Relaxed structures: Fm-3m NbN(100) on P63/mmc Co(0001)

5 cells of NbN(100) on 9 of Co(0001), with [001] along [1-100]; the film is strained by +0.8% and −3.0% in the plane and +0.7% along its normal. The learned potential PET-MAD placed the film on the substrate, for up to three pairs of terminations. DFT then relaxed up to 6 Å on each side of the interface, with the rest of the substrate held and the rest of the film rigid, and the same atoms of each slab alone.

The strained slab of Fm-3m NbN(100) alone (30 N and 30 Nb atoms), relaxed in r2SCAN+rVV10:
60
Lattice="0 4.2717 0 -11.0982 -2.1358 0 0 0 25.6" pbc="T T F"
N -10.691 1.762 7.019
N -8.543 -0.378 7.064
N -1.809 1.765 7.074
N -4.078 -0.374 7.189
N -6.265 1.761 7.182
Nb -10.716 -0.376 7.436
Nb -6.378 -0.374 7.456
Nb -8.528 1.758 7.458
Nb -3.962 1.76 7.462
Nb -1.732 3.899 7.465
Nb -8.437 -0.352 9.413
Nb -1.997 1.748 9.411
Nb -10.79 1.764 9.372
N -10.737 -0.372 9.522
Nb -4.009 -0.348 9.454
Nb -6.456 1.743 9.455
N -6.209 -0.392 9.568
N -8.637 1.786 9.569
N -4.215 1.787 9.551
N -1.829 3.882 9.607
N -10.647 1.762 11.614
N -8.416 -0.375 11.652
N -3.941 -0.382 11.667
N -6.257 1.761 11.659
N -1.816 1.764 11.654
Nb -10.643 -0.376 11.823
Nb -6.144 -0.374 11.836
Nb -8.456 1.759 11.813
Nb -4.038 1.752 11.824
Nb -1.701 3.899 11.856
N -11.02 -0.373 13.918
Nb -8.8 -0.372 13.917
N -6.581 -0.373 13.918
Nb -4.361 -0.372 13.917
N -2.142 -0.373 13.918
Nb -11.02 1.764 13.917
N -8.801 1.763 13.918
Nb -6.58 1.764 13.917
N -4.361 1.763 13.918
Nb -2.141 1.764 13.917
N -8.792 -0.372 16.087
N -4.353 -0.372 16.087
N -11.012 1.764 16.087
N -6.572 1.764 16.087
N -2.133 1.764 16.087
Nb -11.011 -0.37 16.293
Nb -6.572 -0.37 16.293
Nb -2.132 -0.37 16.293
Nb -8.791 1.765 16.293
Nb -4.352 1.766 16.293
Nb -8.789 -0.371 18.217
Nb -4.35 -0.371 18.217
Nb -11.008 1.765 18.217
Nb -6.569 1.765 18.217
Nb -2.13 1.765 18.217
N -11.008 -0.371 18.505
N -6.569 -0.371 18.505
N -2.13 -0.371 18.505
N -8.788 1.765 18.505
N -4.349 1.765 18.505
